Relaxed structures from a DFT study of Co at the coincidence interface of Ru(0001) with Ta-terminated WC-type TaN(0001)

They can include metastable forms and reference structures, such as a clean host or a free molecule. Learned potentials proposed many of the starting structures, and made any amorphous part.

A periodic cell (CoN39Ru95Ta52, net moment 1.3 μB), relaxed in r2SCAN with the first 42 atoms held:
187
Lattice="10.8172 0 0 -5.4086 9.368 0 -5.4086 3.1227 23.8692" pbc="T T T"
Ru -0.046 1.542 0.071
Ru 8.016 1.461 0.108
Ru 2.66 1.69 0.108
Ru -1.348 3.868 0.1
Ru 1.404 4 0.096
Ru -2.651 6.147 0.096
Ru -0.004 6.244 0.089
Ru 5.537 6.213 0.108
Ru 2.725 6.268 0.1
Ru -4.056 8.632 0.071
Ru -1.39 8.596 0.1
Ru 1.235 8.585 0.096
Ru 4.089 8.559 0.071
Ru 5.303 1.584 0.248
Ru 6.787 3.802 0.248
Ru 4.124 3.978 0.248
N 0.848 2.87 20.222
N -6.237 6.509 20.219
N -3.352 7.193 20.222
N 2.492 8.669 20.222
N -5.413 9.367 20.196
N -2.526 10.082 20.219
N -7.475 11.509 20.219
N 3.747 3.616 20.254
N -4.156 4.309 20.254
N -1.231 5.017 20.259
N 1.672 5.795 20.259
N -0.453 7.92 20.259
N 0.396 10.807 20.254
Ta 5.404 3.121 21.706
Ta -2.441 3.787 21.707
Ta 0.52 4.522 21.709
Ta 3.342 5.363 21.707
Ta -4.619 5.99 21.709
Ta -1.757 6.651 21.709
Ta 1.225 7.559 21.709
Ta -6.657 8.221 21.673
Ta -3.798 8.862 21.673
Ta -0.914 9.583 21.707
Ta -8.734 10.367 21.709
Ta -5.783 11.017 21.673
Ta -2.886 11.743 21.709
Ru -1.364 2.299 2.25
Ru 0.012 4.673 2.225
Ru -1.344 7.024 2.224
Ru 1.372 7.022 2.222
Ru -5.395 9.36 2.243
Ru 1.335 2.342 2.264
Ru 6.769 2.291 2.322
Ru 4.036 2.362 2.325
Ru -2.678 4.657 2.273
Ru 2.729 4.699 2.271
Ru 5.464 4.694 2.325
Ru -4.02 7.04 2.266
Ru 4.116 7.016 2.255
Ru 2.727 9.331 2.266
Ru -2.709 9.4 2.255
Ru -0.008 9.36 2.273
Ru 0.032 6.235 4.343
Ru 0.019 1.546 4.378
Ru 5.429 1.543 4.414
Ru 8.142 1.529 4.388
Ru 2.717 1.555 4.386
Ru -1.322 3.882 4.367
Ru 1.378 3.895 4.362
Ru 4.094 3.901 4.411
Ru 6.8 3.881 4.412
Ru -2.666 6.237 4.37
Ru 2.744 6.238 4.37
Ru 5.457 6.246 4.389
Ru -4.022 8.586 4.379
Ru -1.329 8.58 4.371
Ru 1.379 8.569 4.368
Ru 4.092 8.569 4.379
Ru -1.321 2.316 6.532
Ru 1.385 2.316 6.535
Ru -2.661 4.682 6.529
Ru 0.036 4.661 6.498
Ru 2.754 4.661 6.517
Ru -3.996 7.023 6.549
Ru -1.301 7.026 6.509
Ru 1.417 7.003 6.51
Ru 4.121 7.002 6.541
Ru 0.055 9.346 6.545
Ru -5.365 9.352 6.539
Ru -2.656 9.361 6.546
Ru 4.098 2.321 6.555
Ru 6.816 2.324 6.558
Ru 5.463 4.673 6.551
Ru 2.756 9.339 6.551
Ru -1.312 3.888 8.611
Ru 1.382 3.871 8.587
Ru 0.071 6.211 8.567
Ru 2.806 6.187 8.631
Ru -2.621 6.268 8.642
Ru 1.438 8.527 8.646
Ru 0.025 1.531 8.661
Ru 5.476 1.537 8.671
Ru 8.17 1.513 8.685
Ru 2.737 1.555 8.673
Ru 4.128 3.87 8.669
Ru 6.836 3.899 8.679
Ru 5.507 6.235 8.671
Ru 4.133 8.545 8.667
Ru -3.996 8.594 8.669
Ru -1.282 8.592 8.66
Co 0.027 4.663 10.542
Ru 1.45 6.821 10.707
Ru -1.128 7.026 10.725
Ru 4.178 2.311 10.827
Ru 6.794 2.333 10.816
Ru -1.353 2.386 10.81
Ru 1.289 2.395 10.803
Ru 2.722 4.546 10.751
Ru 5.496 4.619 10.828
Ru -2.587 4.745 10.795
Ru 4.19 6.935 10.822
Ru -3.894 7.076 10.826
Ru 2.766 9.229 10.842
Ru -5.359 9.341 10.845
Ru -2.607 9.418 10.833
Ru 0.146 9.364 10.79
Ta 0.416 4.573 12.982
Ta 2.478 2.396 13.067
Ta 5.357 3.132 13.1
Ta -2.522 3.793 13.095
Ta 3.275 5.391 13.059
Ta -4.674 6.011 13.074
Ta -1.831 6.686 13.087
Ta 1.165 7.564 13.076
Ta -6.695 8.226 13.091
Ta -3.827 8.873 13.091
Ta -0.937 9.595 13.079
Ta 2.048 10.368 13.077
Ta -5.813 11.027 13.085
N 0.813 2.894 14.521
N 3.707 3.634 14.526
N -4.202 4.326 14.545
N -1.287 5.04 14.512
N 1.614 5.805 14.504
N -0.496 7.926 14.533
N 0.365 10.817 14.534
N -2.096 2.149 14.559
N 4.536 6.52 14.561
N -3.401 7.207 14.571
N 2.455 8.675 14.559
N -5.445 9.375 14.576
N -2.557 10.093 14.557
Ta 2.465 2.42 15.947
Ta 0.387 4.578 15.922
Ta 3.293 5.302 15.945
Ta 1.203 7.457 15.948
Ta 5.375 3.131 15.957
Ta -2.524 3.842 15.955
Ta -4.612 6.008 15.959
Ta -1.703 6.725 15.954
Ta -6.695 8.178 15.961
Ta -3.781 8.893 15.962
Ta -0.877 9.616 15.954
Ta 2.043 10.334 15.956
Ta -5.85 11.059 15.954
N 0.814 2.9 17.38
N 3.72 3.616 17.39
N -4.181 4.322 17.395
N -1.264 5.044 17.387
N 1.636 5.775 17.383
N -6.267 6.489 17.39
N -3.351 7.202 17.393
N -0.448 7.928 17.392
N 2.46 8.654 17.39
N -5.433 9.375 17.387
N -2.521 10.098 17.388
N 0.385 10.813 17.393
N -7.513 11.533 17.389
Ta 5.394 3.125 18.833
Ta -2.503 3.838 18.828
Ta 0.409 4.57 18.825
Ta 3.314 5.296 18.826
Ta -4.588 6.001 18.827
Ta -1.679 6.717 18.832
Ta 1.224 7.452 18.831
Ta -6.675 8.172 18.814
Ta -3.76 8.886 18.814
Ta -0.856 9.608 18.828
Ta -8.758 10.33 18.826
Ta -5.834 11.053 18.811
Ta -2.924 11.779 18.822

A periodic cell (CoN39Ru95Ta52, net moment 2 μB), relaxed in r2SCAN with the first 42 atoms held:
187
Lattice="10.8172 0 0 -5.4086 9.368 0 -5.4086 3.1227 23.8692" pbc="T T T"
Ru -0.046 1.542 0.071
Ru 8.016 1.461 0.108
Ru 2.66 1.69 0.108
Ru -1.348 3.868 0.1
Ru 1.404 4 0.096
Ru -2.651 6.147 0.096
Ru -0.004 6.244 0.089
Ru 5.537 6.213 0.108
Ru 2.725 6.268 0.1
Ru -4.056 8.632 0.071
Ru -1.39 8.596 0.1
Ru 1.235 8.585 0.096
Ru 4.089 8.559 0.071
Ru 5.303 1.584 0.248
Ru 6.787 3.802 0.248
Ru 4.124 3.978 0.248
N 0.848 2.87 20.222
N -6.237 6.509 20.219
N -3.352 7.193 20.222
N 2.492 8.669 20.222
N -5.413 9.367 20.196
N -2.526 10.082 20.219
N -7.475 11.509 20.219
N 3.747 3.616 20.254
N -4.156 4.309 20.254
N -1.231 5.017 20.259
N 1.672 5.795 20.259
N -0.453 7.92 20.259
N 0.396 10.807 20.254
Ta 5.404 3.121 21.706
Ta -2.441 3.787 21.707
Ta 0.52 4.522 21.709
Ta 3.342 5.363 21.707
Ta -4.619 5.99 21.709
Ta -1.757 6.651 21.709
Ta 1.225 7.559 21.709
Ta -6.657 8.221 21.673
Ta -3.798 8.862 21.673
Ta -0.914 9.583 21.707
Ta -8.734 10.367 21.709
Ta -5.783 11.017 21.673
Ta -2.886 11.743 21.709
Ru -0.003 4.676 2.222
Ru -1.358 7.027 2.222
Ru 1.356 7.024 2.224
Ru -5.411 9.364 2.242
Ru -1.38 2.302 2.252
Ru 1.319 2.347 2.264
Ru 6.753 2.294 2.321
Ru 4.019 2.366 2.323
Ru -2.694 4.661 2.277
Ru 2.713 4.701 2.273
Ru 5.448 4.698 2.324
Ru -4.036 7.044 2.263
Ru 4.1 7.018 2.254
Ru 2.711 9.334 2.265
Ru -2.725 9.405 2.253
Ru -0.024 9.363 2.272
Ru 8.114 1.534 4.389
Ru -0.008 1.553 4.375
Ru 2.686 1.565 4.386
Ru 5.398 1.552 4.41
Ru -1.351 3.888 4.364
Ru 1.347 3.903 4.366
Ru 4.06 3.909 4.411
Ru 6.77 3.889 4.41
Ru -2.695 6.244 4.366
Ru 0 6.239 4.351
Ru 2.713 6.243 4.371
Ru 5.426 6.251 4.392
Ru -4.052 8.591 4.376
Ru -1.36 8.587 4.366
Ru 1.351 8.572 4.366
Ru 4.064 8.573 4.377
Ru -1.362 2.322 6.53
Ru 1.338 2.336 6.547
Ru 6.768 2.332 6.545
Ru -2.706 4.688 6.529
Ru -0.013 4.67 6.506
Ru 2.7 4.666 6.533
Ru -4.043 7.031 6.543
Ru -1.346 7.037 6.507
Ru 1.369 7.005 6.512
Ru 4.077 7.009 6.543
Ru 2.716 9.346 6.543
Ru -5.405 9.36 6.54
Ru -2.704 9.376 6.542
Ru 0.015 9.359 6.531
Ru 4.052 2.333 6.551
Ru 5.416 4.682 6.553
Ru -1.399 3.879 8.604
Ru 1.309 3.886 8.635
Ru 0.001 6.234 8.591
Ru 2.743 6.202 8.63
Ru -2.684 6.264 8.639
Ru 1.387 8.541 8.626
Ru -1.336 8.622 8.625
Ru -0.027 1.541 8.661
Ru 8.112 1.515 8.678
Ru 2.677 1.578 8.675
Ru 5.419 1.551 8.663
Ru 4.06 3.886 8.671
Ru 6.777 3.906 8.668
Ru 5.453 6.242 8.681
Ru -4.047 8.603 8.664
Ru 4.086 8.555 8.663
Ru -0.189 4.723 10.694
Co -2.756 4.758 10.717
Ru 1.386 6.875 10.691
Ru -1.239 7.127 10.69
Ru 4.103 2.338 10.822
Ru 6.732 2.342 10.803
Ru -1.455 2.358 10.818
Ru 1.234 2.392 10.826
Ru 2.674 4.58 10.771
Ru 5.428 4.625 10.843
Ru 4.116 6.939 10.824
Ru -3.947 7.072 10.825
Ru 2.719 9.231 10.82
Ru -5.399 9.356 10.843
Ru -2.659 9.439 10.816
Ru 0.106 9.366 10.768
Ta -2.449 3.801 13.042
Ta 2.515 2.375 13.071
Ta 5.404 3.134 13.097
Ta 0.514 4.536 13.076
Ta 3.324 5.371 13.072
Ta -4.63 6.006 13.072
Ta -1.758 6.64 13.073
Ta 1.209 7.564 13.081
Ta -6.666 8.226 13.09
Ta -3.802 8.864 13.087
Ta -0.917 9.578 13.071
Ta 2.084 10.378 13.066
Ta -5.791 11.024 13.084
N -2.067 2.162 14.543
N 3.742 3.621 14.529
N -4.167 4.314 14.532
N -1.229 5.021 14.521
N 1.662 5.805 14.529
N -0.46 7.917 14.527
N 0.393 10.811 14.528
N 0.846 2.874 14.553
N 4.571 6.516 14.559
N -3.36 7.195 14.555
N 2.486 8.678 14.556
N -5.418 9.372 14.573
N -2.529 10.079 14.557
Ta -2.497 3.839 15.942
Ta 0.417 4.57 15.949
Ta -1.674 6.717 15.949
Ta 2.492 2.409 15.953
Ta 5.401 3.124 15.954
Ta 3.324 5.298 15.952
Ta -4.582 6.001 15.954
Ta 1.232 7.455 15.951
Ta -6.669 8.175 15.959
Ta -3.755 8.885 15.958
Ta -0.851 9.608 15.951
Ta 2.066 10.333 15.951
Ta -5.827 11.054 15.956
N 0.833 2.892 17.388
N 3.74 3.611 17.392
N -4.161 4.318 17.39
N -1.25 5.04 17.389
N 1.658 5.774 17.392
N -6.246 6.486 17.389
N -3.332 7.197 17.389
N -0.43 7.924 17.391
N 2.479 8.653 17.389
N -5.415 9.37 17.386
N -2.503 10.092 17.389
N 0.402 10.809 17.39
N -7.498 11.532 17.386
Ta 5.403 3.123 18.832
Ta -2.494 3.836 18.826
Ta 0.419 4.569 18.832
Ta 3.325 5.294 18.828
Ta -4.578 5.999 18.825
Ta -1.67 6.716 18.831
Ta 1.234 7.452 18.832
Ta -6.666 8.17 18.814
Ta -3.751 8.883 18.813
Ta -0.847 9.605 18.828
Ta -8.749 10.329 18.824
Ta -5.826 11.051 18.812
Ta -2.914 11.776 18.825

A periodic cell (CoN39Ru95Ta52, net moment 1.3 μB), relaxed in r2SCAN with the first 42 atoms held:
187
Lattice="10.8172 0 0 -5.4086 9.368 0 -5.4086 3.1227 23.8692" pbc="T T T"
Ru -0.046 1.542 0.071
Ru 8.016 1.461 0.108
Ru 2.66 1.69 0.108
Ru -1.348 3.868 0.1
Ru 1.404 4 0.096
Ru -2.651 6.147 0.096
Ru -0.004 6.244 0.089
Ru 5.537 6.213 0.108
Ru 2.725 6.268 0.1
Ru -4.056 8.632 0.071
Ru -1.39 8.596 0.1
Ru 1.235 8.585 0.096
Ru 4.089 8.559 0.071
Ru 5.303 1.584 0.248
Ru 6.787 3.802 0.248
Ru 4.124 3.978 0.248
N 0.848 2.87 20.222
N -6.237 6.509 20.219
N -3.352 7.193 20.222
N 2.492 8.669 20.222
N -5.413 9.367 20.196
N -2.526 10.082 20.219
N -7.475 11.509 20.219
N 3.747 3.616 20.254
N -4.156 4.309 20.254
N -1.231 5.017 20.259
N 1.672 5.795 20.259
N -0.453 7.92 20.259
N 0.396 10.807 20.254
Ta 5.404 3.121 21.706
Ta -2.441 3.787 21.707
Ta 0.52 4.522 21.709
Ta 3.342 5.363 21.707
Ta -4.619 5.99 21.709
Ta -1.757 6.651 21.709
Ta 1.225 7.559 21.709
Ta -6.657 8.221 21.673
Ta -3.798 8.862 21.673
Ta -0.914 9.583 21.707
Ta -8.734 10.367 21.709
Ta -5.783 11.017 21.673
Ta -2.886 11.743 21.709
Ru -0.005 4.678 2.223
Ru -1.359 7.028 2.224
Ru 1.353 7.025 2.224
Ru -5.412 9.366 2.241
Ru -1.381 2.305 2.253
Ru 1.317 2.349 2.264
Ru 6.751 2.297 2.323
Ru 4.018 2.368 2.322
Ru -2.695 4.663 2.277
Ru 2.711 4.703 2.277
Ru 5.447 4.7 2.323
Ru -4.037 7.047 2.264
Ru 4.097 7.021 2.253
Ru 2.708 9.335 2.264
Ru -2.726 9.406 2.253
Ru -0.026 9.365 2.277
Ru 8.111 1.539 4.385
Ru -0.013 1.558 4.375
Ru 2.683 1.568 4.385
Ru 5.395 1.556 4.411
Ru -1.353 3.891 4.37
Ru 1.34 3.906 4.368
Ru 4.056 3.912 4.412
Ru 6.766 3.893 4.412
Ru -2.698 6.249 4.368
Ru -0.003 6.242 4.353
Ru 2.709 6.25 4.37
Ru 5.422 6.255 4.386
Ru -4.056 8.596 4.375
Ru -1.365 8.587 4.369
Ru 1.349 8.574 4.368
Ru 4.06 8.577 4.375
Ru -1.366 2.328 6.537
Ru 1.334 2.338 6.544
Ru 4.048 2.336 6.547
Ru 6.765 2.336 6.547
Ru -2.709 4.692 6.53
Ru -0.017 4.691 6.509
Ru 2.695 4.675 6.531
Ru 5.407 4.69 6.547
Ru -4.051 7.039 6.544
Ru -1.338 7.032 6.51
Ru 1.349 7.006 6.51
Ru 4.07 7.02 6.538
Ru -5.411 9.366 6.535
Ru -2.71 9.381 6.538
Ru 0.008 9.365 6.531
Ru 2.711 9.353 6.544
Co -0.001 6.242 8.541
Ru -1.394 3.893 8.629
Ru 1.309 3.903 8.624
Ru 2.73 6.212 8.629
Ru -2.683 6.278 8.624
Ru 1.369 8.547 8.624
Ru -1.34 8.623 8.63
Ru -0.03 1.546 8.662
Ru 8.106 1.527 8.67
Ru 2.678 1.578 8.67
Ru 5.417 1.558 8.665
Ru 4.049 3.892 8.664
Ru 6.754 3.91 8.664
Ru 5.438 6.254 8.67
Ru -4.055 8.616 8.662
Ru 4.08 8.567 8.661
Ru -0.112 4.763 10.636
Ru 1.336 6.885 10.637
Ru -1.226 7.076 10.635
Ru -1.434 2.344 10.818
Ru 4.096 2.349 10.82
Ru 1.249 2.388 10.816
Ru 6.729 2.372 10.82
Ru 2.665 4.599 10.768
Ru 5.394 4.64 10.819
Ru -2.757 4.756 10.767
Ru 4.095 6.952 10.819
Ru -3.964 7.086 10.815
Ru 2.711 9.253 10.817
Ru -5.41 9.366 10.848
Ru -2.662 9.433 10.819
Ru 0.089 9.372 10.77
Ta 2.518 2.369 13.072
Ta 5.405 3.122 13.095
Ta -2.441 3.797 13.074
Ta 0.519 4.516 13.057
Ta 3.333 5.357 13.073
Ta -4.622 5.998 13.071
Ta -1.764 6.656 13.057
Ta 1.231 7.562 13.057
Ta -6.658 8.221 13.089
Ta -3.799 8.862 13.09
Ta -0.905 9.58 13.074
Ta 2.091 10.366 13.071
Ta -5.782 11.017 13.09
N 3.746 3.615 14.531
N -4.157 4.311 14.531
N -1.228 5.024 14.515
N 1.664 5.795 14.516
N -0.449 7.914 14.516
N 0.398 10.807 14.531
N -2.063 2.144 14.558
N 0.849 2.868 14.553
N 4.576 6.511 14.558
N -3.355 7.193 14.553
N 2.492 8.671 14.553
N -5.413 9.367 14.577
N -2.526 10.077 14.558
Ta 0.42 4.568 15.943
Ta -1.668 6.715 15.943
Ta 1.235 7.449 15.943
Ta 2.495 2.406 15.954
Ta 5.404 3.121 15.955
Ta -2.493 3.835 15.95
Ta 3.327 5.293 15.95
Ta -4.578 5.999 15.954
Ta -6.665 8.17 15.96
Ta -3.751 8.881 15.96
Ta -0.847 9.604 15.95
Ta 2.07 10.328 15.954
Ta -5.824 11.049 15.959
N 0.835 2.891 17.388
N 3.743 3.609 17.391
N -4.16 4.317 17.391
N -1.245 5.04 17.387
N 1.659 5.772 17.388
N -6.244 6.483 17.389
N -3.328 7.194 17.388
N -0.427 7.921 17.388
N 2.481 8.648 17.388
N -5.413 9.367 17.387
N -2.5 10.089 17.389
N 0.404 10.807 17.392
N -7.495 11.528 17.389
Ta 5.405 3.121 18.832
Ta -2.493 3.835 18.827
Ta 0.42 4.568 18.83
Ta 3.326 5.293 18.827
Ta -4.577 5.998 18.825
Ta -1.668 6.714 18.83
Ta 1.235 7.45 18.83
Ta -6.665 8.169 18.814
Ta -3.75 8.882 18.814
Ta -0.846 9.604 18.827
Ta -8.748 10.327 18.825
Ta -5.824 11.05 18.814
Ta -2.913 11.775 18.825

A periodic cell (CoN39Ru95Ta52, net moment 1.7 μB), relaxed in r2SCAN with the first 42 atoms held:
187
Lattice="10.8172 0 0 -5.4086 9.368 0 -5.4086 3.1227 23.8692" pbc="T T T"
Ru -0.046 1.542 0.071
Ru 8.016 1.461 0.108
Ru 2.66 1.69 0.108
Ru -1.348 3.868 0.1
Ru 1.404 4 0.096
Ru -2.651 6.147 0.096
Ru -0.004 6.244 0.089
Ru 5.537 6.213 0.108
Ru 2.725 6.268 0.1
Ru -4.056 8.632 0.071
Ru -1.39 8.596 0.1
Ru 1.235 8.585 0.096
Ru 4.089 8.559 0.071
Ru 5.303 1.584 0.248
Ru 6.787 3.802 0.248
Ru 4.124 3.978 0.248
N 0.848 2.87 20.222
N -6.237 6.509 20.219
N -3.352 7.193 20.222
N 2.492 8.669 20.222
N -5.413 9.367 20.196
N -2.526 10.082 20.219
N -7.475 11.509 20.219
N 3.747 3.616 20.254
N -4.156 4.309 20.254
N -1.231 5.017 20.259
N 1.672 5.795 20.259
N -0.453 7.92 20.259
N 0.396 10.807 20.254
Ta 5.404 3.121 21.706
Ta -2.441 3.787 21.707
Ta 0.52 4.522 21.709
Ta 3.342 5.363 21.707
Ta -4.619 5.99 21.709
Ta -1.757 6.651 21.709
Ta 1.225 7.559 21.709
Ta -6.657 8.221 21.673
Ta -3.798 8.862 21.673
Ta -0.914 9.583 21.707
Ta -8.734 10.367 21.709
Ta -5.783 11.017 21.673
Ta -2.886 11.743 21.709
Ru -0.005 4.678 2.223
Ru -1.359 7.029 2.224
Ru 1.355 7.027 2.224
Ru -5.412 9.367 2.241
Ru -1.381 2.306 2.253
Ru 1.318 2.35 2.265
Ru 6.752 2.298 2.329
Ru 4.018 2.369 2.322
Ru -2.694 4.664 2.272
Ru 2.712 4.703 2.273
Ru 5.447 4.701 2.323
Ru -4.037 7.048 2.264
Ru 4.098 7.022 2.254
Ru 2.71 9.337 2.263
Ru -2.727 9.408 2.253
Ru -0.025 9.365 2.271
Ru -0.002 6.244 4.349
Ru 8.114 1.54 4.386
Ru -0.012 1.559 4.375
Ru 2.683 1.571 4.385
Ru 5.397 1.557 4.407
Ru -1.355 3.894 4.374
Ru 1.343 3.907 4.368
Ru 4.058 3.914 4.417
Ru 6.769 3.895 4.412
Ru -2.697 6.248 4.366
Ru 2.711 6.249 4.369
Ru 5.425 6.257 4.386
Ru -4.055 8.597 4.376
Ru -1.362 8.59 4.366
Ru 1.35 8.578 4.372
Ru 4.062 8.578 4.376
Ru -1.369 2.331 6.541
Ru 1.333 2.341 6.545
Ru 4.05 2.339 6.542
Ru -2.71 4.696 6.533
Ru -0.02 4.675 6.511
Ru 2.698 4.673 6.532
Ru 5.411 4.69 6.547
Ru -4.046 7.041 6.546
Ru -1.35 7.046 6.512
Ru 1.367 7.016 6.511
Ru 4.073 7.02 6.539
Ru -5.41 9.369 6.54
Ru -2.706 9.386 6.543
Ru 0.012 9.369 6.529
Ru 2.713 9.353 6.542
Ru 6.766 2.34 6.551
Ru -1.402 3.893 8.632
Ru 1.307 3.891 8.627
Ru 0.002 6.245 8.582
Ru 2.74 6.21 8.623
Ru -2.684 6.293 8.633
Ru -1.337 8.637 8.628
Ru 1.386 8.553 8.639
Ru 8.086 1.526 8.68
Ru -0.033 1.552 8.662
Ru 2.677 1.589 8.669
Ru 5.425 1.572 8.652
Ru 4.056 3.891 8.677
Ru 6.757 3.895 8.678
Ru 5.449 6.258 8.669
Ru -4.048 8.621 8.663
Ru 4.083 8.565 8.662
Ru -0.129 4.731 10.683
Ru 1.391 6.881 10.684
Ru -1.231 7.135 10.693
Ru -1.468 2.343 10.828
Ru 1.232 2.395 10.826
Ru 4.141 2.353 10.831
Co 6.753 2.373 10.825
Ru 2.662 4.592 10.768
Ru 5.401 4.655 10.82
Ru -2.758 4.773 10.782
Ru 4.113 6.941 10.819
Ru -3.948 7.105 10.822
Ru 2.722 9.232 10.831
Ru -5.406 9.369 10.84
Ru 0.122 9.412 10.77
Ru -2.658 9.453 10.822
Ta 2.517 2.363 13.067
Ta 5.409 3.111 13.067
Ta -2.443 3.786 13.066
Ta 0.528 4.528 13.079
Ta 3.329 5.366 13.07
Ta -4.624 6 13.072
Ta -1.76 6.645 13.083
Ta 1.205 7.558 13.078
Ta -6.663 8.217 13.09
Ta -3.8 8.858 13.091
Ta -0.916 9.568 13.072
Ta 2.085 10.359 13.057
Ta -5.782 11.015 13.086
N 3.753 3.614 14.52
N -4.159 4.31 14.525
N -1.229 5.016 14.525
N 1.665 5.797 14.527
N -0.459 7.909 14.531
N 0.39 10.803 14.524
N -2.063 2.142 14.552
N 0.851 2.866 14.554
N 4.573 6.511 14.559
N -3.358 7.19 14.559
N 2.488 8.675 14.552
N -5.417 9.365 14.575
N -2.528 10.074 14.558
Ta 5.404 3.12 15.945
Ta -2.495 3.831 15.948
Ta 0.42 4.565 15.95
Ta 2.067 10.328 15.948
Ta 2.496 2.405 15.951
Ta 3.327 5.292 15.95
Ta -4.58 5.996 15.953
Ta -1.672 6.712 15.952
Ta 1.234 7.45 15.95
Ta -6.667 8.169 15.96
Ta -3.754 8.88 15.96
Ta -0.85 9.604 15.95
Ta -5.824 11.047 15.957
N 0.835 2.888 17.389
N 3.743 3.608 17.389
N -4.162 4.315 17.389
N -1.247 5.037 17.391
N 1.66 5.771 17.391
N -6.245 6.482 17.389
N -3.331 7.193 17.39
N -0.428 7.921 17.392
N 2.48 8.649 17.388
N -5.414 9.366 17.387
N -2.501 10.089 17.389
N 0.404 10.807 17.389
N -7.496 11.527 17.387
Ta 5.404 3.121 18.83
Ta -2.494 3.834 18.826
Ta 0.42 4.567 18.832
Ta 3.326 5.292 18.827
Ta -4.578 5.997 18.825
Ta -1.669 6.714 18.832
Ta 1.235 7.45 18.832
Ta -6.665 8.169 18.813
Ta -3.75 8.881 18.814
Ta -0.846 9.604 18.827
Ta -8.749 10.327 18.823
Ta -5.825 11.049 18.813
Ta -2.913 11.775 18.824
